Relaxed point defects in Mg3Se2I2 (R-3m)

Each is one defect in a periodic cell, named by the atoms that it adds and removes. Nearby atoms may have rearranged, and its site needn't be the most stable one. Unless it was free, the lattice is the bulk crystal's, which may come from another functional.

Se in place of one Mg atom (I14Mg20Se15, charge -2), relaxed in r2SCAN+rVV10:
49
Lattice="-9.9184 -3.4358 0 -7.9347 6.8717 0 -1.9837 -1.1453 -13.2476" pbc="T T T"
Mg -7.985 2.392 -13.238
Se -9.178 -2.963 -12.104
Se -11.085 -4.191 -11.749
Se -12.028 -0.161 -11.709
Se -15.938 0.041 -11.71
Se -7.997 0.083 -11.739
Se -13.801 3.393 -11.72
Se -4.339 0.004 -11.619
Se -10.049 3.092 -11.602
Mg -12.19 -2.462 -10.17
Mg -10.062 0.968 -10.175
Mg -13.943 1.113 -10.234
Mg -6.11 1.16 -10.179
Mg -11.913 4.525 -10.225
Mg -7.827 -2.232 -10.077
Mg -8.141 4.389 -10.12
I -10.057 -1.302 -8.496
I -16.01 2.245 -8.524
I -14.01 -1.158 -8.411
I -12.034 2.195 -8.398
I -6 -1.186 -8.332
I -8.041 2.183 -8.345
I -10.118 5.593 -8.25
I -11.911 0.006 -4.878
I -7.909 -0.005 -4.898
I -3.891 0.071 -4.94
I -9.881 3.433 -4.855
I -13.853 3.462 -4.867
I -5.965 3.469 -4.887
I -9.895 -3.406 -4.847
Mg -5.888 1.18 -3.202
Mg -11.828 4.664 -3.151
Mg -9.899 1.128 -3.149
Mg -13.878 1.17 -3.122
Mg -11.85 -2.285 -3.028
Mg -7.926 -2.28 -3.011
Mg -7.917 4.701 -3.033
Se -5.841 -1.032 -1.758
Se -9.889 -1.021 -1.641
Se -15.742 2.264 -1.63
Se -11.835 2.289 -1.591
Se -3.954 2.318 -1.605
Se -7.899 2.369 -1.636
Se -9.95 5.727 -1.617
Mg -13.757 3.32 -0.159
Mg -3.982 -0.016 -0.067
Mg -8.026 0.221 -0.148
Mg -9.913 3.498 -0.059
Mg -11.913 -0.144 -0.009

Se in place of one Mg atom (I14Mg20Se15, charge -4), relaxed in r2SCAN+rVV10:
49
Lattice="-9.9184 -3.4358 0 -7.9347 6.8717 0 -1.9837 -1.1453 -13.2476" pbc="T T T"
Mg -9.957 -1.115 -13.238
Mg -13.764 -0.499 -13.243
Mg -10.169 5.597 -12.894
Mg -5.551 -1.334 -12.584
Mg -11.766 2.841 -12.496
Se -4.083 0.775 -12.174
Se -11.785 0.347 -11.802
Se -9.268 3.071 -11.848
Se -14.364 3.194 -11.816
Se -10.177 -3.446 -11.666
Se -7.821 -0.203 -11.727
Se -15.852 0.091 -11.629
Se -11.681 4.83 -10.906
Mg -12.471 -3.263 -10.165
Mg -5.93 1.103 -10.226
Mg -7.845 -2.328 -10.053
Mg -13.783 1.153 -10.147
Mg -9.866 1.163 -10.102
Mg -7.956 4.565 -10.118
I -13.781 -1.274 -8.513
I -9.925 -1.197 -8.536
I -15.8 2.215 -8.368
I -11.858 2.193 -8.355
I -7.836 2.246 -8.395
I -5.981 -1.099 -8.324
I -9.65 5.601 -8.003
I -6.024 3.462 -4.968
I -11.903 -0.041 -4.917
I -7.968 0.006 -4.941
I -13.914 3.471 -4.925
I -3.952 -0.026 -4.816
I -9.953 3.463 -4.774
I -9.968 -3.448 -4.734
Mg -13.955 1.161 -3.201
Mg -7.955 -2.242 -3.069
Mg -6.007 1.137 -3.12
Mg -9.916 1.154 -3.082
Mg -11.883 -2.225 -2.961
Mg -7.952 4.519 -2.973
Mg -11.99 4.643 -3.009
Se -12.045 2.339 -1.786
Se -4.033 2.344 -1.83
Se -7.882 2.229 -1.653
Se -15.917 2.309 -1.657
Se -6.054 -1.157 -1.612
Se -9.888 -1.044 -1.63
Se -9.951 5.702 -1.471
Mg -5.622 3.157 -0.064
Mg -14.204 3.392 -0.034

Se in place of one Mg atom (I14Mg20Se15, charge +1, atomic moments summing to 0.7 μB), relaxed in r2SCAN+rVV10:
49
Lattice="-9.9184 -3.4358 0 -7.9347 6.8717 0 -1.9837 -1.1453 -13.2476" pbc="T T T"
Mg -13.935 -1.141 -13.222
Mg -5.969 -1.118 -13.232
Se -9.925 3.536 -11.758
Se -9.999 -3.458 -11.744
Se -15.899 0.035 -11.696
Se -11.92 0.017 -11.696
Se -8.008 0.017 -11.678
Se -13.915 3.473 -11.701
Se -4.151 0.109 -11.581
Mg -13.911 1.159 -10.152
Mg -11.993 -2.265 -10.121
Mg -7.829 -2.206 -10.067
Mg -9.962 1.032 -10.079
Mg -6.018 1.222 -10.051
Mg -7.955 4.611 -10.136
Mg -11.95 4.653 -10.129
I -11.916 2.327 -8.462
I -9.937 -1.187 -8.402
I -13.908 -1.07 -8.361
I -15.891 2.33 -8.44
I -8.01 2.33 -8.414
I -9.952 5.764 -8.415
I -5.955 -1.092 -8.322
I -13.884 3.382 -4.928
I -5.934 3.37 -4.894
I -9.902 3.485 -4.85
I -9.887 -3.47 -4.837
I -11.826 -0.036 -4.836
I -7.923 -0.028 -4.791
I -3.946 -0.029 -4.818
Mg -13.82 1.072 -3.204
Mg -9.876 1.266 -3.179
Mg -12.008 4.505 -3.189
Mg -7.887 -2.357 -3.127
Mg -11.883 -2.316 -3.121
Mg -5.926 1.138 -3.105
Mg -7.846 4.562 -3.134
Se -15.687 2.186 -1.677
Se -5.924 -1.176 -1.557
Se -11.83 2.278 -1.581
Se -7.918 2.279 -1.564
Se -3.939 2.26 -1.563
Se -9.914 -1.24 -1.501
Se -9.841 5.753 -1.516
Se -9.917 -3.432 -0.007
Mg -7.93 0.024 -0.004
Mg -13.868 3.414 -0.027
Mg -9.924 3.418 -0.008
Mg -5.904 3.437 -0.037

Se in place of one Mg atom (I14Mg20Se15, charge -1, atomic moments summing to 0.7 μB), relaxed in r2SCAN+rVV10:
49
Lattice="-9.9184 -3.4358 0 -7.9347 6.8717 0 -1.9837 -1.1453 -13.2476" pbc="T T T"
Se -18.856 2.051 -12.162
Se -9.72 -2.812 -11.758
Se -15.881 0.004 -11.738
Se -12.001 -0.003 -11.717
Se -7.945 0.024 -11.682
Se -10.112 3.067 -11.698
Se -13.935 3.438 -11.708
Se -4.118 0.031 -11.64
Mg -11.902 4.557 -10.266
Mg -12.001 -2.266 -10.229
Mg -13.894 1.148 -10.2
Mg -5.957 1.126 -10.168
Mg -7.808 -2.223 -10.051
Mg -9.979 1.004 -10.12
Mg -7.894 4.341 -10.101
I -15.911 2.277 -8.47
I -9.909 5.703 -8.533
I -9.959 -1.167 -8.358
I -13.904 -1.116 -8.413
I -7.953 2.203 -8.365
I -11.942 2.283 -8.416
I -5.9 -1.165 -8.345
I -11.946 -0.003 -4.881
I -7.935 -0.009 -4.874
I -3.974 0.031 -4.89
I -9.937 3.43 -4.875
I -5.997 3.463 -4.86
I -9.934 -3.425 -4.839
I -13.914 3.458 -4.83
Mg -9.956 1.135 -3.172
Mg -5.955 1.16 -3.167
Mg -13.873 1.133 -3.129
Mg -11.904 4.629 -3.119
Mg -7.998 4.669 -3.063
Mg -11.896 -2.301 -3.044
Mg -7.991 -2.268 -3.041
Se -9.95 -1.013 -1.651
Se -7.933 2.348 -1.655
Se -5.973 -1.099 -1.604
Se -15.777 2.252 -1.619
Se -11.912 2.289 -1.581
Se -3.999 2.281 -1.58
Se -10.02 5.701 -1.611
Mg -8.043 0.205 -0.209
Mg -13.857 3.451 -0.072
Mg -10.014 3.465 -0.092
Mg -11.898 -0.088 -0.023
Mg -3.949 0.007 -0.024
Mg -5.981 3.435 -0.025

Se in place of one Mg atom (I14Mg20Se15, charge -3, atomic moments summing to 0.6 μB), relaxed in r2SCAN+rVV10:
49
Lattice="-9.9184 -3.4358 0 -7.9347 6.8717 0 -1.9837 -1.1453 -13.2476" pbc="T T T"
Mg -9.946 -1.095 -13.173
Mg -16.069 2.27 -13.235
Mg -5.691 -1.297 -12.849
Mg -11.728 2.715 -12.71
Se -4.254 0.689 -11.922
Se -11.854 0.244 -11.803
Se -14.21 3.263 -11.804
Se -7.867 -0.19 -11.725
Se -10.065 -3.405 -11.646
Se -15.887 0.124 -11.637
Se -9.338 2.924 -11.606
Se -11.268 4.942 -11.291
Mg -13.796 1.155 -10.158
Mg -12.273 -3.026 -10.126
Mg -7.85 -2.337 -10.109
Mg -6.037 1.153 -10.104
Mg -7.977 4.552 -10.052
Mg -9.916 1.022 -10.005
I -9.923 -1.266 -8.457
I -13.799 -1.209 -8.46
I -5.872 -1.168 -8.487
I -15.811 2.236 -8.38
I -11.87 2.274 -8.434
I -7.861 2.221 -8.262
I -9.724 5.61 -8.044
I -11.905 -0.04 -4.894
I -7.985 -0.007 -4.869
I -13.934 3.447 -4.893
I -6.012 3.459 -4.898
I -9.958 -3.45 -4.753
I -4.002 -0.011 -4.838
I -9.967 3.442 -4.81
Mg -13.927 1.14 -3.167
Mg -7.954 -2.258 -3.062
Mg -6.018 1.148 -3.075
Mg -9.946 1.175 -3.065
Mg -11.992 4.62 -3.054
Mg -11.943 -2.262 -3.043
Mg -7.983 4.527 -3.025
Se -12.044 2.315 -1.724
Se -4.028 2.33 -1.726
Se -9.953 -1.103 -1.568
Se -6.047 -1.148 -1.587
Se -15.96 2.304 -1.562
Se -7.943 2.27 -1.602
Se -9.997 5.712 -1.57
Mg -9.931 -3.34 -0.008
Mg -11.848 0.452 -0.016
Mg -5.698 3.248 -0.021

Mg in place of one I atom (I13Mg22Se14, charge +3), relaxed in r2SCAN+rVV10:
49
Lattice="-9.9184 -3.4358 0 -7.9347 6.8717 0 -1.9837 -1.1453 -13.2476" pbc="T T T"
Se -15.788 -0.009 -11.797
Se -9.939 -3.434 -11.653
Se -7.853 0.002 -11.69
Se -11.851 0.136 -11.705
Se -13.922 3.43 -11.745
Se -3.872 0.003 -11.627
Se -9.863 3.493 -11.647
Mg -11.999 4.529 -10.429
Mg -11.843 -2.059 -10.299
Mg -17.654 1.082 -10.319
Mg -7.966 -2.312 -10.19
Mg -9.768 1.136 -10.194
Mg -13.917 1.152 -10.193
Mg -5.867 1.257 -10.195
I -13.772 -1.118 -8.424
I -9.894 -1.148 -8.424
I -5.807 -1.093 -8.384
I -15.89 2.305 -8.43
I -11.804 2.444 -8.401
I -7.895 2.377 -8.44
Mg -12.048 4.507 -6.472
I -9.896 -3.433 -4.854
I -11.883 -0.015 -4.865
I -7.929 0.016 -4.866
I -3.936 -0.015 -4.94
I -13.97 3.393 -4.852
I -5.933 3.416 -4.857
I -9.875 3.465 -4.948
Mg -11.8 -2.265 -3.092
Mg -7.988 -2.207 -3.08
Mg -13.848 1.035 -3.085
Mg -9.919 1.092 -3.116
Mg -6.005 1.176 -3.113
Mg -7.83 4.651 -3.102
Mg -11.869 4.607 -2.988
Se -5.945 -1.119 -1.592
Se -3.919 2.238 -1.585
Se -15.809 2.317 -1.584
Se -11.87 2.303 -1.627
Se -7.929 2.343 -1.594
Se -9.877 5.741 -1.569
Se -9.89 -1.119 -1.514
Mg -11.847 0.018 -0.054
Mg -5.921 3.432 -0.07
Mg -13.877 3.454 -0.093
Mg -9.892 3.458 -0.074
Mg -3.941 0.019 -0.04
Mg -7.886 0.058 -0.021
Mg -17.796 3.44 -0.011

Mg in place of one I atom (I13Mg22Se14, charge +2, atomic moments summing to 0.3 μB), loosely relaxed in r2SCAN+rVV10:
49
Lattice="-9.9184 -3.4358 0 -7.9347 6.8717 0 -1.9837 -1.1453 -13.2476" pbc="T T T"
Se -15.831 -0.028 -11.755
Se -9.95 -3.455 -11.667
Se -11.901 0.046 -11.743
Se -7.94 0.012 -11.704
Se -3.922 -0.03 -11.669
Se -13.924 3.426 -11.744
Se -9.92 3.483 -11.671
Mg -11.897 -2.163 -10.285
Mg -12.011 4.533 -10.277
Mg -7.823 4.521 -10.291
Mg -7.942 -2.284 -10.16
Mg -13.881 1.148 -10.165
Mg -9.92 1.15 -10.167
Mg -5.945 1.157 -10.163
I -13.825 -1.169 -8.434
I -9.964 -1.178 -8.439
I -5.9 -1.124 -8.431
I -15.913 2.273 -8.442
I -11.892 2.369 -8.443
I -7.973 2.355 -8.439
Mg -9.92 5.687 -6.805
I -9.926 -3.461 -4.965
I -3.964 -0.02 -4.967
I -9.915 3.418 -4.956
I -11.885 -0.009 -4.87
I -13.892 3.43 -4.879
I -5.952 3.398 -4.866
I -7.933 -0.005 -4.847
Mg -11.906 -2.27 -3.117
Mg -7.849 -2.261 -3.085
Mg -9.923 1.032 -3.071
Mg -13.882 1.137 -3.148
Mg -6.024 1.189 -3.074
Mg -11.933 4.561 -3.115
Mg -7.897 4.571 -3.112
Se -9.9 -1.2 -1.568
Se -5.939 -1.119 -1.572
Se -15.865 2.299 -1.59
Se -11.884 2.283 -1.623
Se -7.971 2.314 -1.581
Se -3.964 2.263 -1.588
Se -9.921 5.723 -1.64
Mg -11.882 -0.011 -0.051
Mg -13.886 3.421 -0.052
Mg -9.94 3.462 -0.052
Mg -7.925 0.012 -0.01
Mg -3.963 0.013 -0.025
Mg -5.952 3.428 -0.03
Mg -7.932 6.846 -0.02

Mg in place of one Se atom (I14Mg22Se13, charge +2), relaxed in r2SCAN+rVV10:
49
Lattice="-9.9184 -3.4358 0 -7.9347 6.8717 0 -1.9837 -1.1453 -13.2476" pbc="T T T"
Mg -11.834 -4.536 -13.151
Mg -13.916 -1.163 -13.188
Mg -9.926 -1.145 -13.189
Mg -11.902 2.198 -13.151
Mg -15.843 2.271 -13.189
Mg -7.936 2.321 -13.191
Mg -6.027 -1.103 -13.145
Se -13.86 3.45 -11.75
Se -9.899 -3.43 -11.704
Se -15.868 -0.002 -11.698
Se -11.908 -0.021 -11.694
Se -7.953 0.021 -11.701
Se -3.973 -0.033 -11.739
Se -9.947 3.462 -11.75
Mg -11.888 -2.302 -10.104
Mg -7.925 -2.271 -10.105
Mg -13.887 1.145 -10.117
Mg -9.937 1.15 -10.106
Mg -5.959 1.159 -10.11
Mg -11.901 4.604 -10.13
Mg -7.945 4.585 -10.119
I -13.878 -1.148 -8.423
I -9.911 -1.136 -8.399
I -5.945 -1.118 -8.41
I -15.871 2.296 -8.431
I -11.91 2.325 -8.428
I -7.958 2.31 -8.417
I -9.916 5.736 -8.399
I -11.863 0.212 -5.042
I -5.793 3.263 -5.029
I -14.106 3.374 -5.031
I -7.945 -0.007 -4.839
I -10.019 -3.473 -4.668
I -3.875 -0.096 -4.677
I -9.9 3.541 -4.686
Mg -11.905 -1.752 -3.244
Mg -13.883 1.147 -3.16
Mg -12.368 4.308 -3.235
Mg -7.473 4.316 -3.237
Mg -7.984 -2.252 -3.065
Mg -5.958 1.085 -3.077
Mg -9.869 1.171 -3.083
Mg -9.926 5.73 -2.337
Se -5.965 -1.166 -1.556
Se -15.852 2.267 -1.582
Se -11.891 2.29 -1.595
Se -7.928 2.303 -1.55
Se -3.942 2.297 -1.59
Se -9.968 -1.126 -1.542

Mg in place of one Se atom (I14Mg22Se13, charge +4), loosely relaxed in r2SCAN+rVV10:
49
Lattice="-9.9184 -3.4358 0 -7.9347 6.8717 0 -1.9837 -1.1453 -13.2476" pbc="T T T"
Mg -13.9 -1.192 -13.137
Mg -9.893 -1.136 -13.087
Mg -15.848 2.269 -13.15
Mg -7.96 2.326 -13.124
Mg -11.714 -4.482 -12.963
Mg -6.155 -0.988 -12.981
Mg -11.926 2.099 -13.011
Se -3.989 -0.06 -11.715
Se -15.832 -0.022 -11.666
Se -13.873 3.461 -11.744
Se -9.984 3.48 -11.73
Se -9.828 -3.4 -11.592
Se -11.909 -0.042 -11.61
Se -8.014 0.079 -11.563
Mg -12.059 4.525 -10.173
Mg -11.864 -2.126 -10.072
Mg -7.758 4.505 -10.142
Mg -7.953 -2.24 -9.962
Mg -13.903 1.146 -10.03
Mg -9.941 1.183 -9.974
Mg -5.94 1.166 -10.015
I -9.913 5.734 -8.661
I -11.93 2.343 -8.351
I -13.86 -1.153 -8.333
I -9.936 -1.119 -8.258
I -5.926 -1.117 -8.327
I -15.864 2.307 -8.335
I -7.949 2.344 -8.328
Mg -9.916 5.711 -6.057
I -11.864 0.104 -4.878
I -5.866 3.303 -4.893
I -14.032 3.399 -4.884
I -9.931 -3.444 -4.656
I -3.973 -0.056 -4.66
I -7.941 -0.028 -4.726
I -9.894 3.384 -4.715
Mg -11.93 -1.916 -3.113
Mg -13.894 1.134 -3.08
Mg -12.221 4.351 -3.139
Mg -7.585 4.392 -3.142
Mg -7.817 -2.216 -2.922
Mg -9.908 0.988 -2.928
Mg -6.09 1.197 -2.933
Se -9.947 -1.248 -1.467
Se -5.876 -1.108 -1.48
Se -15.892 2.292 -1.516
Se -11.858 2.318 -1.534
Se -3.971 2.263 -1.516
Se -8.009 2.351 -1.492

Mg in place of one Se atom (I14Mg22Se13, charge -2), relaxed in r2SCAN+rVV10:
49
Lattice="-9.9184 -3.4358 0 -7.9347 6.8717 0 -1.9837 -1.1453 -13.2476" pbc="T T T"
Se -9.916 -3.411 -11.717
Se -15.883 0.02 -11.695
Se -11.923 -0.007 -11.71
Se -7.967 0.028 -11.712
Se -4.001 0.035 -11.698
Se -13.925 3.432 -11.698
Se -9.913 3.459 -11.73
Mg -11.957 -2.311 -10.22
Mg -7.904 -2.285 -10.21
Mg -13.916 1.203 -10.195
Mg -9.962 1.214 -10.236
Mg -5.932 1.155 -10.202
Mg -11.921 4.602 -10.238
Mg -7.978 4.586 -10.213
I -9.941 -1.12 -8.507
I -7.951 2.3 -8.454
I -13.895 -1.095 -8.43
I -5.958 -1.118 -8.434
I -15.924 2.317 -8.423
I -11.919 2.327 -8.442
I -9.942 5.751 -8.429
I -7.923 -0.027 -4.994
I -11.885 -0.093 -4.91
I -13.834 3.444 -4.928
I -6.009 3.427 -4.888
I -9.993 -3.486 -4.714
I -3.882 -0.085 -4.7
I -9.92 3.502 -4.73
Mg -7.896 -2.317 -3.268
Mg -13.872 1.126 -3.309
Mg -9.925 1.13 -3.277
Mg -5.934 1.126 -3.236
Mg -1.982 0.868 -2.601
Mg -11.641 4.697 -2.596
Mg -8.141 4.709 -2.642
Se -6.12 -1.232 -1.636
Se -9.899 -0.917 -1.639
Se -11.989 2.114 -1.647
Se -7.769 2.135 -1.632
Se -15.65 2.299 -1.644
Se -4.063 2.446 -1.622
Mg -9.878 5.706 -0.559
Mg -9.519 -3.2 -0.378
Mg -9.892 2.99 -0.358
Mg -4.319 0.194 -0.301
Mg -11.969 -0.049 -0.056
Mg -13.793 3.413 -0.065
Mg -5.974 3.518 -0.064
Mg -7.933 -0.006 -0.04

Mg in place of one Se atom (I14Mg22Se13, charge -4), loosely relaxed in r2SCAN+rVV10:
49
Lattice="-9.9184 -3.4358 0 -7.9347 6.8717 0 -1.9837 -1.1453 -13.2476" pbc="T T T"
Se -9.934 -3.399 -11.674
Se -15.869 0.009 -11.668
Se -11.896 0.025 -11.683
Se -7.947 -0.01 -11.678
Se -3.979 0.167 -11.562
Se -14.022 3.343 -11.556
Se -9.748 3.372 -11.535
Mg -11.895 4.581 -10.47
Mg -7.94 -2.314 -10.168
Mg -11.934 -2.247 -10.165
Mg -13.922 1.148 -10.159
Mg -9.899 1.166 -10.17
Mg -5.932 1.188 -10.152
Mg -7.898 4.562 -10.141
I -5.933 -1.163 -8.465
I -11.905 2.333 -8.454
I -9.952 5.733 -8.462
I -9.925 -1.105 -8.422
I -13.88 -1.032 -8.324
I -15.915 2.288 -8.332
I -7.87 2.256 -8.34
I -9.843 -3.419 -5.038
I -4.089 0.041 -5.048
I -9.951 3.328 -5.008
I -7.933 -0.029 -4.915
I -11.931 -0.135 -4.781
I -13.808 3.424 -4.792
I -6.047 3.493 -4.763
Mg -7.998 -2.316 -3.165
Mg -9.905 1.193 -3.156
Mg -13.888 1.128 -3.114
Mg -5.919 1.096 -3.145
Mg -1.995 0.747 -3.004
Mg -11.573 4.825 -2.935
Mg -8.275 4.78 -2.947
Se -6.088 -1.207 -1.632
Se -9.863 -0.98 -1.625
Se -11.93 2.072 -1.572
Se -7.831 2.16 -1.609
Se -15.681 2.375 -1.58
Se -4.131 2.402 -1.565
Mg -9.899 5.762 -1.005
Mg -9.911 3.2 -0.251
Mg -9.672 -3.28 -0.227
Mg -4.216 0.099 -0.211
Mg -11.948 -0.133 -0.098
Mg -7.935 -0.001 -0.066
Mg -13.736 3.438 -0.098
Mg -6.04 3.55 -0.101

Mg in place of one Se atom (I14Mg22Se13, charge +3, atomic moments summing to 0.2 μB), loosely relaxed in r2SCAN+rVV10:
49
Lattice="-9.9184 -3.4358 0 -7.9347 6.8717 0 -1.9837 -1.1453 -13.2476" pbc="T T T"
Mg -13.89 -1.177 -13.156
Mg -15.858 2.272 -13.159
Mg -9.902 -1.136 -13.101
Mg -6.06 -1.041 -13.064
Mg -11.926 2.219 -13.122
Mg -19.728 2.322 -13.056
Mg -7.951 2.301 -13.135
Se -15.833 -0.024 -11.661
Se -3.974 -0.044 -11.684
Se -13.889 3.451 -11.717
Se -9.956 3.46 -11.688
Se -9.874 -3.415 -11.616
Se -11.91 0.011 -11.635
Se -7.975 0.046 -11.591
Mg -12.048 4.52 -10.17
Mg -7.782 4.51 -10.159
Mg -11.889 -2.123 -10.128
Mg -13.889 1.149 -10.054
Mg -7.954 -2.262 -10.017
Mg -5.941 1.15 -10.038
Mg -9.932 1.181 -10.023
I -9.918 5.738 -8.639
I -13.877 -1.135 -8.336
I -9.924 -1.119 -8.308
I -5.941 -1.13 -8.327
I -15.861 2.299 -8.343
I -11.928 2.336 -8.347
I -7.94 2.331 -8.341
Mg -9.909 5.708 -6.02
I -11.888 0.016 -4.804
I -9.919 3.346 -4.77
I -13.931 3.423 -4.802
I -5.951 3.382 -4.796
I -9.884 -3.416 -4.738
I -7.934 -0.016 -4.724
I -4.011 -0.001 -4.75
Mg -13.886 1.137 -3.056
Mg -11.919 -2.111 -3.013
Mg -12.055 4.467 -3.019
Mg -7.784 4.502 -3
Mg -7.801 -2.229 -2.913
Mg -9.927 0.975 -2.919
Mg -6.082 1.224 -2.923
Se -5.891 -1.092 -1.472
Se -15.872 2.294 -1.483
Se -11.867 2.291 -1.52
Se -8.014 2.316 -1.474
Se -3.965 2.264 -1.5
Se -9.933 -1.237 -1.45

Mg in place of one Se atom (I14Mg22Se13, charge +1, atomic moments summing to 0.3 μB), loosely relaxed in r2SCAN+rVV10:
49
Lattice="-9.9184 -3.4358 0 -7.9347 6.8717 0 -1.9837 -1.1453 -13.2476" pbc="T T T"
Mg -13.929 -1.198 -13.228
Mg -6.075 -1.188 -13.225
Mg -9.968 -1.131 -13.224
Mg -15.853 2.265 -13.202
Mg -7.926 2.303 -13.238
Mg -11.939 2.142 -13.132
Se -3.98 -0.077 -11.767
Se -9.935 -3.468 -11.703
Se -11.926 -0.063 -11.675
Se -15.882 -0.038 -11.692
Se -7.958 -0.009 -11.713
Se -13.905 3.396 -11.708
Se -9.955 3.431 -11.747
Mg -5.96 1.114 -10.154
Mg -11.904 4.578 -10.167
Mg -11.915 -2.361 -10.133
Mg -7.95 -2.312 -10.125
Mg -13.918 1.108 -10.109
Mg -9.93 1.127 -10.136
Mg -7.956 4.555 -10.138
I -11.913 2.294 -8.452
I -13.893 -1.191 -8.421
I -9.93 -1.156 -8.427
I -5.954 -1.152 -8.43
I -15.882 2.269 -8.412
I -7.962 2.274 -8.423
I -9.939 5.689 -8.402
I -11.835 0.209 -4.997
I -9.897 -3.364 -4.856
I -5.838 3.366 -4.944
I -13.973 3.469 -4.941
I -7.913 0.068 -4.845
I -3.89 -0.01 -4.693
I -9.881 3.608 -4.609
Mg -11.83 -1.874 -3.301
Mg -7.537 4.566 -3.199
Mg -7.984 -2.228 -3.122
Mg -5.953 1.143 -3.074
Mg -13.836 1.157 -3.147
Mg -9.852 1.223 -3.083
Mg -12.29 4.447 -3.066
Mg -9.95 5.684 -1.999
Se -9.948 -1.091 -1.589
Se -15.73 2.298 -1.583
Se -3.914 2.262 -1.596
Se -7.936 2.375 -1.551
Se -6.1 -1.123 -1.543
Se -11.897 2.253 -1.55
Mg -17.763 3.436 -0.042

Mg in place of one Se atom (I14Mg22Se13, charge -1, atomic moments summing to 0.3 μB), relaxed in r2SCAN+rVV10:
49
Lattice="-9.9184 -3.4358 0 -7.9347 6.8717 0 -1.9837 -1.1453 -13.2476" pbc="T T T"
Se -10.041 3.487 -11.861
Se -9.954 -3.402 -11.7
Se -15.933 0.016 -11.694
Se -11.974 -0.025 -11.687
Se -4.055 0.04 -11.701
Se -8.031 0.052 -11.679
Se -14.011 3.437 -11.657
Mg -11.972 4.602 -10.265
Mg -11.996 -2.312 -10.176
Mg -10.032 1.212 -10.225
Mg -5.971 1.168 -10.171
Mg -8.029 4.602 -10.241
Mg -7.974 -2.295 -10.13
Mg -13.989 1.189 -10.146
I -9.986 -1.112 -8.47
I -11.966 2.333 -8.455
I -8.022 2.327 -8.492
I -9.987 5.727 -8.454
I -13.942 -1.105 -8.399
I -5.996 -1.115 -8.427
I -15.974 2.297 -8.39
I -9.839 -3.445 -4.873
I -11.836 -0.092 -4.857
I -7.839 -0.009 -4.949
I -5.923 3.411 -4.858
I -13.746 3.431 -4.841
I -9.862 3.466 -4.827
I -3.813 -0.086 -4.654
Mg -7.85 -2.281 -3.218
Mg -13.839 1.073 -3.2
Mg -9.837 1.18 -3.228
Mg -5.896 1.104 -3.129
Mg -7.907 4.663 -3.01
Mg -11.715 -2.359 -2.894
Mg -11.769 4.499 -2.815
Se -6.037 -1.188 -1.572
Se -9.819 -0.915 -1.63
Se -11.967 2.087 -1.599
Se -7.83 2.241 -1.616
Se -15.682 2.299 -1.627
Se -4.003 2.31 -1.56
Mg -9.823 5.704 -0.968
Mg -9.566 -3.173 -0.311
Mg -9.986 3.064 -0.194
Mg -5.972 3.496 -0.063
Mg -11.969 -0.078 -0.029
Mg -7.915 0.04 -0.021
Mg -4.26 0.101 -0.028
Mg -13.816 3.412 -0.038

Mg in place of one Se atom (I14Mg22Se13, charge -3, atomic moments summing to 0.3 μB), loosely relaxed in r2SCAN+rVV10:
49
Lattice="-9.9184 -3.4358 0 -7.9347 6.8717 0 -1.9837 -1.1453 -13.2476" pbc="T T T"
Se -9.921 -3.412 -11.697
Se -15.874 0.009 -11.686
Se -11.91 0.006 -11.695
Se -7.949 0.005 -11.698
Se -3.982 0.105 -11.623
Se -13.978 3.376 -11.614
Se -9.823 3.406 -11.625
Mg -11.904 4.584 -10.352
Mg -11.945 -2.28 -10.184
Mg -7.923 -2.309 -10.182
Mg -13.926 1.169 -10.165
Mg -9.917 1.187 -10.2
Mg -5.919 1.171 -10.17
Mg -7.936 4.556 -10.173
I -9.935 -1.113 -8.468
I -5.93 -1.155 -8.449
I -13.879 -1.073 -8.356
I -15.917 2.302 -8.377
I -11.904 2.327 -8.45
I -7.908 2.263 -8.392
I -9.954 5.731 -8.45
I -9.888 -3.434 -4.926
I -7.924 -0.013 -4.936
I -3.99 0 -4.886
I -9.935 3.387 -4.912
I -11.908 -0.113 -4.81
I -13.822 3.445 -4.827
I -6.033 3.46 -4.799
Mg -7.979 -2.3 -3.189
Mg -13.889 1.134 -3.174
Mg -5.927 1.096 -3.16
Mg -9.895 1.191 -3.191
Mg -1.978 0.89 -2.861
Mg -8.146 4.728 -2.867
Mg -11.673 4.698 -2.828
Se -6.104 -1.218 -1.629
Se -9.888 -0.95 -1.636
Se -11.946 2.104 -1.603
Se -7.815 2.164 -1.614
Se -15.692 2.352 -1.605
Se -4.099 2.413 -1.592
Mg -9.896 5.736 -0.961
Mg -9.646 -3.249 -0.26
Mg -9.912 3.142 -0.254
Mg -4.235 0.119 -0.232
Mg -11.961 -0.094 -0.07
Mg -7.935 0.001 -0.051
Mg -13.773 3.428 -0.072
Mg -6.009 3.535 -0.08
